Relaxed surfaces of Mg2GeO4 (Imma)

Miller indices refer to the conventional cell with roughly a = 5.7 Å, b = 11.5 Å, c = 8.3 Å. A slab's termination, or an adsorbate's site, needn't be the most stable one. Unless it was free, the lattice is the bulk crystal's, which may come from another functional.

A (010) slab (8 Ge, 16 Mg and 32 O atoms), relaxed in r2SCAN+rVV10:
56
Lattice="5.8058 0 0 0 8.356 0 0 0 26.0625" pbc="T T F"
O 2.517 6.87 6.848
Mg 0.712 7.538 7.032
O 5.352 6.139 7.276
Ge 3.059 7.557 8.306
O 4.49 0.215 8.395
O 1.535 0.258 8.499
O 1.359 4.041 8.523
Ge 5.702 4.986 8.468
O 4.326 3.942 8.588
Mg 4.345 2.08 8.991
Mg 1.43 2.162 8.978
Mg 2.867 4.412 9.91
O 2.965 6.557 9.876
O 0.012 6.057 10.019
Mg 0.045 8.16 10.013
O 0 1.86 10.236
O 2.888 2.305 10.219
O 1.472 4.207 11.545
O 4.34 4.208 11.547
Ge 2.927 7.383 11.511
O 1.454 8.331 11.534
O 4.386 8.351 11.525
Mg 1.457 2.099 11.633
Mg 4.359 2.117 11.634
Ge 0.003 5.165 11.577
O 0.005 6.28 12.945
O 2.914 6.277 12.892
Mg 0.007 0.011 13.016
Mg 2.91 4.189 12.994
O 0.011 2.099 13.117
O 2.908 2.102 13.065
Ge 2.906 0.987 14.433
Mg 1.456 6.295 14.376
Mg 4.36 6.277 14.377
O 1.437 0.03 14.463
O 4.375 0.029 14.465
Ge 0.024 3.205 14.499
O 1.484 4.173 14.485
O 4.356 4.153 14.476
O 2.903 6.038 15.774
O 5.791 6.482 15.791
O 2.915 1.879 15.991
Mg 2.948 3.982 15.997
Mg 5.77 0.234 16.1
O 0.062 2.379 16.134
Mg 1.442 6.258 17.019
Mg 4.333 6.34 17.032
O 1.423 8.12 17.422
Ge 2.799 0.808 17.542
O 4.438 4.436 17.511
O 4.262 8.219 17.486
O 1.587 4.393 17.615
Ge 0.157 3.379 17.704
O 2.449 1.961 18.734
Mg 3.614 3.36 18.978
O 5.42 2.692 19.161

A (010) slab (8 Ge, 16 Mg and 32 O atoms), relaxed in r2SCAN+rVV10:
56
Lattice="5.8058 0 0 0 8.356 0 0 0 26.0596" pbc="T T F"
O 0 6.244 7.226
Mg 0 8.132 7.209
O 0 1.673 7.307
Mg 1.316 2.201 8.597
Mg 4.49 2.201 8.597
Ge 0 5.204 8.592
O 1.502 8.328 8.6
O 4.304 8.328 8.6
O 1.408 4.152 8.689
O 4.398 4.152 8.689
Ge 2.903 7.468 9.04
O 2.903 2.054 9.986
Mg 2.903 4.181 9.972
O 0 6.262 10.119
Mg 0 8.309 10.089
O 0 2.023 10.173
O 2.903 6.211 10.181
O 1.475 0.01 11.496
O 4.331 0.01 11.496
Ge 2.903 1.036 11.453
Ge 0 3.197 11.477
O 1.479 4.121 11.559
O 4.327 4.121 11.559
Mg 1.415 6.208 11.638
Mg 4.391 6.208 11.638
Mg 0 0.184 13.02
O 2.903 1.936 13.009
Mg 2.903 3.994 13.04
O 2.903 6.025 13.023
O 0 6.509 13.037
O 0 2.242 13.05
Mg 1.488 6.326 14.422
Mg 4.318 6.326 14.422
O 1.424 0.057 14.501
O 4.382 0.057 14.501
Ge 2.903 0.981 14.583
Ge 0 3.142 14.607
O 1.428 4.168 14.564
O 4.378 4.168 14.564
O 2.903 2.155 15.887
O 0 6.323 15.879
O 2.903 6.272 15.941
Mg 2.903 4.225 15.971
O 0 2.124 16.073
Mg 0 8.353 16.087
Ge 0 5.066 17.02
O 1.495 0.026 17.371
O 4.311 0.026 17.371
Mg 1.587 1.977 17.462
Mg 4.219 1.977 17.462
O 1.401 4.206 17.46
O 4.405 4.206 17.46
Ge 2.903 7.329 17.467
O 2.903 2.505 18.753
O 2.903 6.29 18.834
Mg 2.903 4.402 18.851

A (010) slab (12 Ge, 24 Mg and 48 O atoms), relaxed in r2SCAN+rVV10 with the first 34 atoms held:
84
Lattice="5.8058 0 0 0 8.356 0 0 0 31.9323" pbc="T T F"
Mg 0 0 13.031
O 0 2.087 13.03
O 2.903 2.091 13.03
Mg 2.903 4.178 13.031
O 0 6.269 13.033
O 2.903 6.265 13.033
Ge 2.903 0.993 14.405
Ge 0 3.185 14.405
O 1.445 0.022 14.476
O 4.361 0.022 14.476
O 1.458 4.156 14.476
O 4.348 4.156 14.476
Mg 1.451 6.267 14.564
Mg 4.354 6.267 14.564
Mg 0 0.184 15.966
O 2.903 1.926 15.966
O 0 2.252 15.966
Mg 2.903 3.994 15.966
O 2.903 6.033 15.966
O 0 6.501 15.966
Mg 1.451 6.267 17.369
Mg 4.354 6.267 17.369
O 1.445 0.022 17.456
O 4.361 0.022 17.456
Ge 2.903 0.993 17.527
Ge 0 3.185 17.527
O 1.458 4.156 17.456
O 4.348 4.156 17.456
Mg 0 0 18.901
O 0 2.087 18.902
O 2.903 2.091 18.902
Mg 2.903 4.178 18.901
O 0 6.269 18.9
O 2.903 6.265 18.9
O 2.536 6.782 6.928
Mg 0.746 7.478 7.047
O 5.351 6.12 7.314
O 4.47 0.184 8.44
Ge 3.054 7.513 8.374
O 1.531 0.225 8.511
O 1.35 4.024 8.548
Ge 5.695 4.972 8.514
O 4.316 3.931 8.614
Mg 1.424 2.137 8.961
Mg 4.336 2.06 8.975
Mg 2.855 4.398 9.935
O 2.952 6.524 9.951
Mg 0.035 8.134 10.034
O 0.003 6.045 10.065
O 5.8 1.832 10.218
O 2.879 2.29 10.208
Mg 1.451 2.085 11.599
Mg 4.348 2.103 11.596
O 1.465 4.205 11.574
O 4.335 4.206 11.579
Ge 5.802 5.175 11.641
Ge 2.918 7.334 11.605
O 1.452 8.304 11.567
O 4.371 8.321 11.561
Mg 1.451 2.085 20.333
Mg 4.348 2.103 20.336
Ge 5.802 5.175 20.291
Ge 2.918 7.334 20.327
O 1.465 4.205 20.358
O 4.335 4.206 20.353
O 1.452 8.304 20.365
O 4.371 8.321 20.371
O 5.8 1.832 21.715
O 2.879 2.29 21.724
O 0.003 6.045 21.868
Mg 0.035 8.134 21.899
Mg 2.855 4.398 21.998
O 2.952 6.524 21.981
Mg 1.424 2.137 22.971
Mg 4.336 2.06 22.957
O 4.316 3.931 23.319
O 1.531 0.225 23.422
O 1.35 4.024 23.384
Ge 5.695 4.972 23.418
O 4.47 0.184 23.493
Ge 3.054 7.513 23.558
O 5.351 6.12 24.618
Mg 0.746 7.478 24.885
O 2.536 6.782 25.004
